Relaxed structures from a DFT study of N on O's site in amorphous In-Ga-Zn oxide (In:Ga:Zn = 3:1:2)

They can include metastable forms and reference structures, such as a clean host or a free molecule. Learned potentials proposed many of the starting structures, and made any amorphous part.

A periodic cell (Ga12In36NO95Zn24, charge +1), relaxed in r2SCAN:
168
Lattice="13.0138 0 0 0 13.0138 0 0 0 13.0138" pbc="T T T"
O 2.135 0.806 0.079
O 12.317 2.737 0.054
Zn 7.324 7.479 0.063
In 8.657 4.341 0.325
O 10.786 0.12 0.428
O 3.324 3.252 0.366
O 4.816 9.595 0.44
In 5.354 4.335 0.479
O 7.565 12.968 0.513
O 2.079 8.132 0.629
Zn 10.238 9.144 0.588
O 4.651 12.878 0.558
In 1.37 10.051 0.886
Zn 12.158 11.981 1.19
Ga 9.245 12.617 1.238
O 6.974 3.15 1.293
O 12.558 5.048 1.348
In 1.196 6.419 1.326
O 9.463 10.765 1.28
Zn 10.945 6.146 1.45
Zn 2.8 12.922 1.635
O 4.807 6.951 1.661
Ga 12.411 3.233 1.816
O 7.396 8.242 1.846
Zn 6.11 12.71 1.884
O 9.239 5.338 2.146
O 10.446 7.907 2.14
O 12.572 10.241 2.109
O 2.544 11.14 2.218
In 5.395 8.916 2.26
Zn 8.082 10.113 2.325
In 2.778 3.295 2.356
O 4.736 4.305 2.614
O 10.883 2.817 2.746
O 6.323 10.906 2.73
O 0.837 2.819 2.821
O 12.696 12.998 2.797
O 2.383 5.409 2.855
O 9.233 0.191 3
O 3.171 1.27 2.958
O 0.115 7.049 3.004
Ga 4.198 6.146 3.216
In 8.749 7.405 3.248
In 6.223 3.022 3.322
In 12.024 8.7 3.412
O 6.148 0.84 3.458
In 11.063 0.944 3.695
In 9.703 4.153 3.847
Zn 1.141 1.13 3.852
O 3.259 7.731 3.96
N 4.167 8.976 3.96
Zn 12.88 11.464 4.075
O 8.216 9.338 4.164
In 2.761 10.561 4.249
O 8.011 3.028 4.286
In 0.711 5.73 4.403
O 0.66 9.646 4.515
In 8.033 0.851 4.647
In 4.306 0.725 4.674
O 8.741 5.927 4.703
O 5.387 6.363 4.724
In 6.434 10.614 4.821
O 1.582 12.207 4.863
O 11.526 4.893 4.989
O 10.695 8.273 5.005
O 4.889 2.748 5.114
O 11.154 11.694 5.085
O 12.566 1.444 5.174
O 4.585 11.693 5.266
In 9.702 10.223 5.422
O 1.351 4.154 5.473
O 8.035 11.754 5.521
O 2.479 1.536 5.555
O 9.843 1.508 5.608
Zn 7.005 5.833 5.621
Zn 3.075 3.383 5.749
In 4.486 7.991 5.868
O 0.971 7.093 6.077
In 12.545 3.309 6.151
In 10.225 6.396 6.159
Ga 1.051 8.949 6.155
O 6.879 1.03 6.417
O 2.83 9.546 6.369
Ga 1.64 0.183 6.472
O 6.173 9.311 6.457
In 11.216 0.212 6.642
O 6.613 4.519 6.982
In 5.792 2.628 7.084
O 8.057 6.838 7.134
Zn 9.578 2.571 7.306
O 9.878 4.559 7.332
O 9.293 9.468 7.331
O 3.702 4.106 7.416
Ga 7.628 8.599 7.444
In 4.162 11.094 7.41
O 0.094 12.757 7.378
O 12.876 9.407 7.487
In 7.614 12.441 7.515
O 2.98 12.758 7.645
Ga 0.296 6.5 7.674
O 4.568 7.18 7.746
O 11.567 2.133 7.755
O 11.501 6.894 7.77
O 0.023 4.646 7.853
Zn 5.049 5.378 7.931
O 9.612 12.573 7.887
Zn 11.038 8.81 8.117
O 5.89 11.837 8.427
O 1.391 2.179 8.469
In 8.023 4.993 8.54
In 2.024 4.212 8.637
In 0.277 11.114 8.558
O 8.252 2.803 8.731
O 4.963 1.858 8.809
O 1.681 6.489 8.942
Zn 3.222 7.717 8.945
Zn 3.031 1.218 8.998
In 11.164 4.882 9.043
O 3.796 9.79 9.022
O 7.174 8.915 9.21
Ga 12.732 1.954 9.253
O 6.066 4.886 9.609
O 11.647 11.121 9.745
Zn 10.096 12.223 9.74
O 1.773 11.451 9.84
Zn 5.413 0.14 9.882
O 9.392 5.657 9.94
O 10.582 8.647 9.993
Zn 5.012 3.252 10.197
O 10.095 1.04 10.306
Ga 8.506 1.946 10.331
O 11.968 3.338 10.303
O 3.079 3.684 10.31
In 5.444 9.371 10.261
O 12.193 6.079 10.54
O 0.833 8.927 10.495
In 8.707 9.34 10.493
O 12.914 0.75 10.646
Ga 2.451 9.868 10.557
O 7.12 0.753 10.688
O 3.59 0.567 10.805
Zn 0.883 7.034 10.81
O 3.429 8.236 10.859
O 8.925 11.268 10.97
Zn 5.995 6.034 11.085
In 10.408 6.966 11.315
In 12.117 9.829 11.265
O 5.671 11.23 11.272
In 1.492 12.667 11.508
O 6.018 7.881 11.636
Zn 7.414 12.114 11.702
In 11.3 1.413 11.894
Zn 2.744 4.537 11.943
O 5.372 2.556 12.043
O 8.715 2.679 12.061
In 12.383 4.568 12.062
O 4.329 5.656 12.201
O 2.743 10.825 12.196
O 1.238 5.687 12.28
O 8.919 8.232 12.262
Ga 3.778 1.527 12.448
O 11.684 8.338 12.613
O 0.112 11.265 12.606
O 10.439 5.351 12.688
Ga 4.484 11.23 12.71
Zn 7.058 1.769 12.763
O 7.059 5.539 12.755
In 4.019 7.681 12.796

A periodic cell (Ga12In36NO95Zn24, charge +1), relaxed in HSE06:
168
Lattice="13.0138 0 0 0 13.0138 0 0 0 13.0138" pbc="T T T"
O 12.268 2.745 0.026
O 2.17 0.752 0.059
Zn 7.301 7.456 0.162
O 3.342 3.204 0.326
In 8.649 4.313 0.311
O 10.813 0.058 0.436
In 5.365 4.268 0.443
O 4.761 9.565 0.549
O 7.576 12.939 0.529
O 2.067 8.087 0.597
Zn 10.202 9.108 0.605
O 4.669 12.827 0.555
In 1.405 10.012 0.904
Zn 12.174 11.915 1.228
O 6.944 3.087 1.283
O 12.525 5.05 1.308
In 1.147 6.388 1.279
O 9.443 10.747 1.298
Ga 9.262 12.6 1.254
Zn 10.879 6.087 1.438
O 4.908 6.955 1.646
Zn 2.839 12.875 1.624
Ga 12.393 3.246 1.795
O 7.388 8.248 1.949
Zn 6.111 12.687 1.894
O 9.227 5.241 2.104
O 10.461 7.862 2.138
O 12.607 10.166 2.113
In 2.766 3.241 2.293
Zn 8.021 10.132 2.31
O 2.552 11.102 2.257
In 5.348 8.892 2.368
O 4.757 4.238 2.579
O 0.846 2.729 2.701
O 10.886 2.802 2.73
O 2.468 5.362 2.675
O 6.251 10.87 2.782
O 12.659 12.947 2.839
O 3.196 1.245 2.931
O 9.242 0.19 3.011
O 0.209 7.025 3.04
Ga 4.299 6.058 3.123
In 6.207 2.944 3.291
In 8.826 7.551 3.374
In 12.053 8.631 3.407
O 6.147 0.788 3.491
In 11.064 0.97 3.699
O 3.14 7.553 3.748
Zn 1.113 1.115 3.827
In 9.64 4.124 3.814
N 3.946 8.761 4.006
Zn 12.86 11.454 4.134
O 8.235 9.467 4.187
O 7.966 3.012 4.277
In 2.733 10.544 4.288
In 1.384 6.138 4.417
O 0.614 9.638 4.576
In 4.262 0.712 4.663
In 8.049 0.866 4.665
O 8.672 5.961 4.652
O 5.337 6.337 4.715
O 10.609 8.247 4.92
In 6.479 10.721 4.866
O 1.579 12.212 4.88
O 11.249 4.782 5.036
O 4.867 2.711 5.105
O 12.573 1.513 5.156
O 11.158 11.714 5.155
O 1.387 4.323 5.318
O 4.569 11.679 5.255
In 9.722 10.263 5.45
O 2.434 1.562 5.509
O 9.846 1.52 5.6
Zn 6.982 5.807 5.602
O 8.058 11.813 5.58
Zn 3.031 3.397 5.739
In 4.579 8.021 5.881
In 12.563 3.436 5.993
In 10.174 6.328 6.138
O 1.12 7.245 6.192
Ga 1.03 9.1 6.27
O 6.931 1.081 6.444
O 6.229 9.3 6.398
O 2.797 9.702 6.413
Ga 1.621 0.223 6.467
In 11.213 0.278 6.655
In 5.781 2.64 7.04
O 6.597 4.523 6.994
O 8.036 6.833 7.125
Zn 9.611 2.614 7.317
O 9.305 9.459 7.315
O 3.656 4.156 7.386
O 9.827 4.592 7.4
Ga 7.653 8.593 7.446
O 0.084 12.793 7.379
In 4.112 11.153 7.459
O 12.818 9.513 7.553
In 7.634 12.514 7.559
O 2.984 12.838 7.624
O 11.585 2.177 7.717
Ga 0.308 6.503 7.653
O 11.519 6.906 7.684
O 4.536 7.19 7.717
O 0.04 4.662 7.764
Zn 5.035 5.383 7.926
O 9.628 12.593 7.92
Zn 11.017 8.778 8.133
O 5.88 11.89 8.393
O 1.4 2.215 8.459
In 2.01 4.231 8.634
In 8.007 4.991 8.567
In 0.208 11.216 8.628
O 4.967 1.915 8.777
O 8.284 2.813 8.764
Zn 3.207 7.709 8.947
Zn 3.032 1.277 9
In 11.162 4.916 9.023
O 1.665 6.477 8.954
O 3.814 9.793 9.033
Ga 12.734 1.994 9.216
O 7.173 8.915 9.206
O 6.057 4.935 9.612
Zn 5.432 0.212 9.838
O 1.782 11.435 9.833
Zn 10.061 12.216 9.781
O 9.388 5.707 9.919
O 11.668 11.195 9.898
O 10.563 8.671 10.007
Zn 5.014 3.287 10.181
O 12.007 3.391 10.241
Ga 8.537 1.941 10.346
O 3.085 3.714 10.286
In 5.444 9.329 10.272
O 10.125 1.039 10.365
O 12.164 6.1 10.518
O 0.852 8.912 10.527
In 8.68 9.309 10.53
O 12.98 0.784 10.62
Ga 2.464 9.852 10.557
O 7.154 0.718 10.653
O 3.615 0.567 10.772
Zn 0.867 7.013 10.808
O 3.468 8.226 10.858
O 8.888 11.233 10.969
Zn 6.006 6.039 11.13
In 10.39 6.972 11.315
In 12.143 9.806 11.298
O 5.694 11.136 11.319
In 1.512 12.632 11.504
O 6.025 7.886 11.684
Zn 7.392 12.094 11.705
In 11.388 1.315 11.911
Zn 2.746 4.527 11.939
O 5.381 2.522 12.006
In 12.338 4.56 12.027
O 8.658 2.686 12.054
O 4.327 5.641 12.24
O 2.768 10.796 12.191
O 1.206 5.639 12.254
O 8.886 8.203 12.286
Ga 3.79 1.497 12.416
O 10.413 5.34 12.645
O 11.652 8.331 12.606
O 0.16 11.24 12.637
Ga 4.502 11.168 12.733
Zn 7.061 1.733 12.759
O 7.049 5.514 12.783
In 4.032 7.673 12.816

A periodic cell (Ga12In36NO95Zn24, net moment 1 μB), relaxed in r2SCAN:
168
Lattice="13.0138 0 0 0 13.0138 0 0 0 13.0138" pbc="T T T"
O 12.249 2.823 0.047
O 2.102 0.777 0.081
In 8.556 4.425 0.235
O 10.779 0.141 0.416
O 3.314 3.205 0.363
In 5.316 4.298 0.421
O 4.668 9.648 0.473
O 7.594 12.981 0.485
O 1.941 8.137 0.626
O 4.612 12.897 0.593
In 1.289 10.034 0.941
Zn 10.688 9.279 1.022
O 6.953 3.141 1.239
O 9.497 10.79 1.24
Zn 12.139 11.986 1.232
In 1.093 6.391 1.329
Ga 9.253 12.636 1.27
O 12.406 5.114 1.417
Zn 10.769 6.157 1.494
O 7.348 8.326 1.639
O 4.606 7.129 1.735
Zn 2.771 12.945 1.662
Ga 12.362 3.288 1.831
Zn 6.126 12.713 1.867
O 12.363 10.015 2.041
O 9.061 5.274 2.12
In 5.411 8.997 2.232
In 2.72 3.268 2.342
Zn 8.175 10.043 2.313
O 2.427 11.168 2.262
O 10.342 7.828 2.378
O 4.785 4.261 2.593
O 2.405 5.321 2.562
O 0.787 2.664 2.717
O 10.829 2.779 2.7
O 6.426 10.941 2.68
O 12.634 12.866 2.87
O 9.218 0.179 3.028
O 3.174 1.266 3.004
In 8.306 7.173 3.132
Ga 4.621 6.051 3.216
O 0.397 7.106 3.179
In 6.263 2.983 3.29
O 6.155 0.824 3.465
In 12.043 8.536 3.588
In 11.051 0.958 3.708
In 9.669 4.1 3.84
Zn 1.152 1.101 3.893
O 6.33 6.479 3.963
O 8.202 9.248 4.139
N 4.411 9.265 4.082
O 7.986 2.98 4.343
In 2.76 10.65 4.284
Zn 12.825 11.471 4.263
In 1.589 6.016 4.452
O 0.69 9.696 4.524
In 4.332 0.756 4.737
In 8.017 0.786 4.706
O 8.902 5.912 4.694
O 3.642 6.482 4.741
In 6.394 10.547 4.774
O 11.371 4.716 5.013
O 1.547 12.243 4.954
O 12.581 1.446 5.17
O 4.956 2.746 5.172
O 11.094 11.686 5.156
O 10.892 8.368 5.33
O 4.573 11.72 5.306
O 1.451 4.198 5.354
In 9.655 10.172 5.434
O 7.992 11.668 5.543
O 9.837 1.501 5.593
O 2.482 1.556 5.597
Zn 7.133 5.786 5.57
Zn 3.137 3.393 5.793
In 4.348 8.085 5.906
In 12.629 3.377 6.023
In 10.352 6.311 6.097
O 1.081 7.25 6.17
Ga 0.988 9.095 6.234
O 2.797 9.646 6.42
O 6.825 0.878 6.469
O 6.11 9.303 6.471
Ga 1.638 0.237 6.569
In 11.23 0.248 6.651
O 6.59 4.559 6.937
In 5.942 2.599 7.135
O 8.055 6.812 7.098
Zn 9.626 2.623 7.284
O 9.856 4.585 7.394
Ga 7.558 8.537 7.386
O 9.188 9.507 7.399
O 3.703 4.084 7.488
O 12.758 9.59 7.456
In 4.102 11.086 7.492
O 0.085 12.764 7.45
In 7.61 12.283 7.576
O 11.584 2.159 7.725
Ga 0.37 6.467 7.654
O 11.574 6.85 7.748
O 4.57 7.203 7.746
O 3.042 12.814 7.67
O 0.062 4.621 7.78
O 9.599 12.631 7.849
Zn 5.032 5.388 7.88
Zn 11.031 8.744 7.945
O 1.409 2.159 8.459
In 8.013 5.058 8.528
O 5.873 11.671 8.547
O 8.155 2.808 8.634
In 2.018 4.196 8.683
In 0.131 11.152 8.721
O 5.005 1.851 8.83
Zn 3.057 1.257 9.038
In 11.193 4.946 9.038
O 1.702 6.41 8.952
Zn 3.325 7.598 9.082
Ga 12.73 1.989 9.225
O 7.144 8.717 9.169
O 3.786 9.72 9.167
O 6.036 4.936 9.596
Zn 10.031 12.352 9.71
O 1.788 11.486 9.806
Zn 5.423 0.16 9.931
O 9.393 5.668 9.937
O 10.706 8.682 9.88
O 11.576 11.316 10.007
Zn 5 3.288 10.18
In 8.821 9.392 10.163
In 5.622 9.645 10.152
O 10.066 1.144 10.315
Ga 8.459 2.025 10.276
O 12.012 3.401 10.269
O 0.656 9.057 10.327
O 3.059 3.643 10.363
O 8.493 11.354 10.369
Ga 2.357 9.832 10.543
O 12.929 0.809 10.649
O 12.177 6.168 10.559
O 7.109 0.821 10.719
O 3.583 0.558 10.825
Zn 0.942 7.111 10.805
O 2.909 7.996 10.924
Zn 5.841 6.116 11.052
In 10.341 7.038 11.3
In 12.03 9.821 11.327
O 5.643 11.353 11.343
O 5.72 8.002 11.531
In 1.466 12.65 11.506
Zn 7.445 12.154 11.71
In 11.321 1.443 11.89
O 8.771 8.297 11.917
O 5.348 2.566 12.013
O 8.636 2.792 11.975
Zn 2.679 4.532 11.978
In 12.301 4.647 12.061
O 2.677 10.8 12.174
O 1.169 5.655 12.309
O 4.25 5.68 12.251
Ga 3.747 1.532 12.448
Zn 7.054 1.788 12.71
O 10.355 5.433 12.689
O 6.949 5.646 12.715
O 11.585 8.322 12.65
O 0.072 11.263 12.672
Ga 4.396 11.268 12.715
In 3.881 7.735 12.789
Zn 7.242 7.654 12.827

A periodic cell (Ga12In36NO95Zn24, net moment 1 μB), relaxed in HSE06:
168
Lattice="13.0138 0 0 0 13.0138 0 0 0 13.0138" pbc="T T T"
O 2.124 0.759 0.039
O 12.191 2.824 0.033
In 8.564 4.347 0.295
O 3.335 3.16 0.35
In 5.31 4.229 0.429
O 10.791 0.128 0.45
O 1.944 8.095 0.547
O 4.656 9.638 0.477
O 7.585 12.966 0.495
O 4.627 12.875 0.568
In 1.306 10.002 0.878
Zn 10.667 9.239 0.968
O 6.941 3.09 1.25
In 1.084 6.379 1.306
O 9.553 10.789 1.345
Zn 12.102 11.902 1.255
Ga 9.247 12.618 1.256
O 12.396 5.125 1.389
Zn 10.741 6.147 1.48
Zn 2.778 12.91 1.622
O 7.352 8.316 1.725
Ga 12.342 3.306 1.81
O 4.625 7.153 1.777
Zn 6.137 12.713 1.865
O 12.396 9.956 1.973
O 9.051 5.276 2.158
In 5.419 9.03 2.234
O 2.404 11.136 2.231
In 2.696 3.252 2.305
O 10.342 7.819 2.368
Zn 8.192 10.036 2.353
O 2.36 5.28 2.519
O 0.77 2.631 2.641
O 4.784 4.272 2.584
O 10.819 2.824 2.704
O 6.437 10.941 2.7
O 12.581 12.835 2.885
O 9.229 0.219 3.005
O 3.136 1.254 2.966
Ga 4.693 6.057 3.232
O 0.437 7.118 3.159
In 8.331 7.184 3.201
In 6.251 2.995 3.287
O 6.138 0.846 3.447
In 12.069 8.539 3.529
In 11.049 1.002 3.678
Zn 1.116 1.09 3.847
In 9.657 4.129 3.865
O 6.379 6.443 3.983
N 4.394 9.274 4.065
O 8.201 9.253 4.183
O 7.988 3 4.297
In 2.731 10.64 4.255
Zn 12.795 11.494 4.316
In 1.624 6.018 4.42
O 0.654 9.713 4.526
In 8.03 0.827 4.644
In 4.302 0.766 4.668
O 3.657 6.504 4.708
O 8.935 5.959 4.782
In 6.41 10.586 4.787
O 1.555 12.255 4.899
O 11.399 4.696 4.988
O 12.568 1.468 5.135
O 4.917 2.749 5.123
O 11.079 11.652 5.231
O 1.433 4.194 5.286
O 10.941 8.351 5.266
O 4.572 11.753 5.262
In 9.661 10.14 5.444
O 8.004 11.716 5.506
O 9.834 1.516 5.588
O 2.495 1.556 5.586
Zn 7.143 5.847 5.646
Zn 3.108 3.405 5.788
In 4.321 8.12 5.896
In 12.654 3.37 6.016
In 10.518 6.32 6.029
O 1.097 7.233 6.164
Ga 0.978 9.078 6.215
O 6.904 1.01 6.409
O 2.777 9.66 6.352
Ga 1.648 0.225 6.511
O 6.055 9.393 6.492
In 11.178 0.263 6.653
O 6.578 4.528 6.941
In 5.865 2.622 7.064
Zn 9.633 2.684 7.274
O 7.739 6.852 7.257
O 9.179 9.433 7.344
O 9.853 4.662 7.356
In 4.187 11.126 7.431
O 0.068 12.786 7.353
O 3.658 4.168 7.453
Ga 7.48 8.622 7.481
O 12.813 9.522 7.525
In 7.625 12.412 7.484
O 11.589 2.178 7.701
Ga 0.387 6.491 7.666
O 4.517 7.229 7.72
O 2.969 12.751 7.671
O 0.091 4.649 7.762
O 11.592 6.876 7.751
Zn 5.045 5.427 7.877
O 9.596 12.592 7.904
Zn 10.988 8.761 8.026
O 5.895 11.897 8.414
O 1.39 2.175 8.482
In 7.99 5.064 8.532
In 0.173 11.21 8.609
O 8.245 2.853 8.688
In 2.014 4.196 8.683
O 4.958 1.902 8.761
Zn 3.025 1.214 9.012
In 11.161 4.966 9.011
O 1.674 6.459 9.012
Zn 3.221 7.681 8.998
O 3.771 9.821 9.04
Ga 12.705 2.017 9.232
O 7.098 9.031 9.238
O 6.019 4.935 9.597
Zn 5.442 0.218 9.84
O 1.711 11.472 9.845
Zn 10.059 12.299 9.765
O 9.377 5.68 9.919
O 10.594 8.702 9.928
O 11.654 11.267 9.907
Zn 4.976 3.288 10.154
O 12.003 3.445 10.227
O 10.119 1.132 10.308
Ga 8.511 2.003 10.288
In 5.386 9.379 10.31
O 3.05 3.68 10.353
In 8.722 9.405 10.407
O 0.782 8.939 10.509
Ga 2.395 9.88 10.54
O 12.107 6.146 10.556
O 7.149 0.775 10.663
O 12.92 0.837 10.66
O 3.63 0.55 10.78
Zn 0.827 7.04 10.842
O 3.358 8.251 10.875
O 8.894 11.31 10.942
Zn 5.872 6.019 11.122
In 10.311 7.013 11.304
In 12.055 9.803 11.258
O 5.655 11.211 11.312
In 1.403 12.635 11.525
O 5.856 7.87 11.666
Zn 7.381 12.116 11.688
In 11.311 1.388 11.921
O 5.362 2.538 11.987
O 8.659 2.736 12.008
Zn 2.675 4.508 11.997
In 12.248 4.622 12.041
O 8.791 8.207 12.062
O 2.683 10.841 12.176
O 1.135 5.625 12.274
O 4.24 5.65 12.303
Ga 3.769 1.49 12.41
O 11.59 8.324 12.592
Zn 7.062 1.751 12.698
O 10.317 5.395 12.693
O 0.06 11.242 12.652
Ga 4.418 11.253 12.686
O 6.955 5.536 12.778
In 3.924 7.692 12.839
Zn 7.287 7.519 12.975

A periodic cell (Ga12In36NO95Zn24, charge -1), relaxed in r2SCAN:
168
Lattice="13.0138 0 0 0 13.0138 0 0 0 13.0138" pbc="T T T"
O 12.246 2.812 0.044
O 2.106 0.775 0.089
In 8.559 4.428 0.231
O 10.786 0.128 0.421
O 3.314 3.198 0.351
In 5.313 4.315 0.42
O 4.656 9.614 0.498
O 7.606 13.011 0.487
O 1.941 8.127 0.615
O 4.612 12.899 0.588
Zn 10.683 9.27 1.018
In 1.304 10.028 0.952
O 6.963 3.163 1.231
O 9.494 10.779 1.245
Zn 12.14 11.966 1.242
In 1.088 6.387 1.324
Ga 9.254 12.621 1.269
O 12.406 5.104 1.41
Zn 10.773 6.154 1.493
O 7.314 8.312 1.649
O 4.628 7.048 1.697
Zn 2.773 12.936 1.669
Ga 12.361 3.28 1.827
Zn 6.133 12.724 1.866
O 12.368 10.004 2.029
O 9.067 5.276 2.116
In 2.714 3.258 2.329
In 5.355 8.95 2.282
Zn 8.129 10.047 2.292
O 2.437 11.164 2.271
O 10.356 7.822 2.374
O 2.386 5.305 2.548
O 4.771 4.235 2.58
O 6.437 10.97 2.625
O 0.783 2.651 2.712
O 10.83 2.774 2.7
O 12.64 12.855 2.877
O 9.225 0.18 3.022
O 3.163 1.267 3.007
In 8.308 7.189 3.136
Ga 4.619 6.029 3.219
O 0.396 7.097 3.176
In 6.276 3.006 3.287
O 6.152 0.858 3.454
In 12.055 8.541 3.593
In 11.054 0.949 3.708
In 9.675 4.106 3.836
Zn 1.155 1.095 3.903
O 6.34 6.434 3.949
O 8.2 9.226 4.119
N 4.524 9.322 4.135
O 7.999 2.98 4.335
In 2.868 10.652 4.299
Zn 12.855 11.466 4.277
In 1.602 6.013 4.448
O 0.699 9.694 4.514
In 4.328 0.799 4.742
In 8.008 0.777 4.688
O 8.908 5.916 4.693
In 6.279 10.533 4.746
O 3.662 6.359 4.775
O 1.582 12.232 4.947
O 11.372 4.714 5.015
O 11.092 11.674 5.147
O 12.576 1.442 5.165
O 4.957 2.778 5.176
O 10.889 8.369 5.324
O 1.435 4.198 5.358
In 9.619 10.171 5.399
O 4.577 11.85 5.405
O 7.938 11.659 5.492
O 9.833 1.488 5.591
O 2.473 1.574 5.616
Zn 7.139 5.797 5.572
Zn 3.136 3.425 5.786
In 4.373 8.081 5.829
In 12.625 3.368 6.027
In 10.357 6.321 6.092
O 1.072 7.253 6.155
Ga 1.009 9.104 6.223
O 2.801 9.656 6.43
O 6.869 0.921 6.479
Ga 1.66 0.219 6.565
In 11.218 0.233 6.649
O 6.117 9.357 6.555
O 6.596 4.565 6.936
In 5.932 2.612 7.138
O 8.051 6.827 7.103
Zn 9.614 2.621 7.273
O 9.855 4.587 7.386
Ga 7.559 8.56 7.403
O 9.195 9.52 7.381
O 0.085 12.757 7.428
O 3.71 4.078 7.495
O 12.775 9.575 7.459
In 4.127 11.097 7.486
In 7.588 12.262 7.52
Ga 0.365 6.479 7.644
O 11.575 2.149 7.724
O 4.548 7.21 7.694
O 3.004 12.793 7.729
O 0.053 4.63 7.777
O 11.568 6.861 7.75
O 9.579 12.607 7.84
Zn 5.028 5.408 7.854
Zn 11.02 8.764 7.937
O 1.396 2.172 8.469
In 8.014 5.067 8.524
O 8.167 2.822 8.646
O 5.888 11.69 8.576
In 2.014 4.204 8.673
In 0.153 11.152 8.703
O 5.001 1.857 8.831
O 1.702 6.416 8.937
In 11.19 4.951 9.03
Zn 3.326 7.622 9.045
Zn 3.045 1.266 9.05
Ga 12.72 1.989 9.228
O 7.17 8.716 9.201
O 3.791 9.733 9.174
O 6.03 4.943 9.579
Zn 10.028 12.333 9.695
O 1.775 11.472 9.837
Zn 5.427 0.174 9.929
O 9.396 5.676 9.934
O 10.703 8.686 9.882
O 11.594 11.318 9.987
Zn 4.995 3.299 10.179
In 8.82 9.381 10.227
In 5.627 9.649 10.151
O 10.074 1.13 10.303
Ga 8.47 2.019 10.274
O 11.996 3.401 10.265
O 0.666 9.041 10.341
O 3.05 3.632 10.352
O 8.554 11.342 10.472
O 12.184 6.162 10.554
Ga 2.366 9.822 10.556
O 7.115 0.824 10.721
O 12.932 0.815 10.657
O 3.59 0.559 10.829
Zn 0.955 7.101 10.8
O 2.926 7.984 10.909
Zn 5.848 6.123 11.035
In 10.357 7.035 11.301
In 12.041 9.828 11.318
O 5.654 11.335 11.373
O 5.727 8.002 11.53
In 1.466 12.646 11.52
Zn 7.436 12.163 11.73
In 11.312 1.429 11.892
O 5.355 2.571 12.011
O 8.664 2.786 11.975
Zn 2.677 4.518 11.97
O 8.783 8.265 11.961
In 12.302 4.636 12.055
O 4.252 5.665 12.211
O 2.688 10.792 12.187
O 1.169 5.644 12.302
Ga 3.761 1.518 12.455
O 11.593 8.328 12.642
Zn 7.063 1.803 12.709
O 10.363 5.426 12.686
O 6.951 5.637 12.693
Ga 4.41 11.241 12.747
O 0.081 11.259 12.675
Zn 7.223 7.647 12.848
In 3.887 7.714 12.784
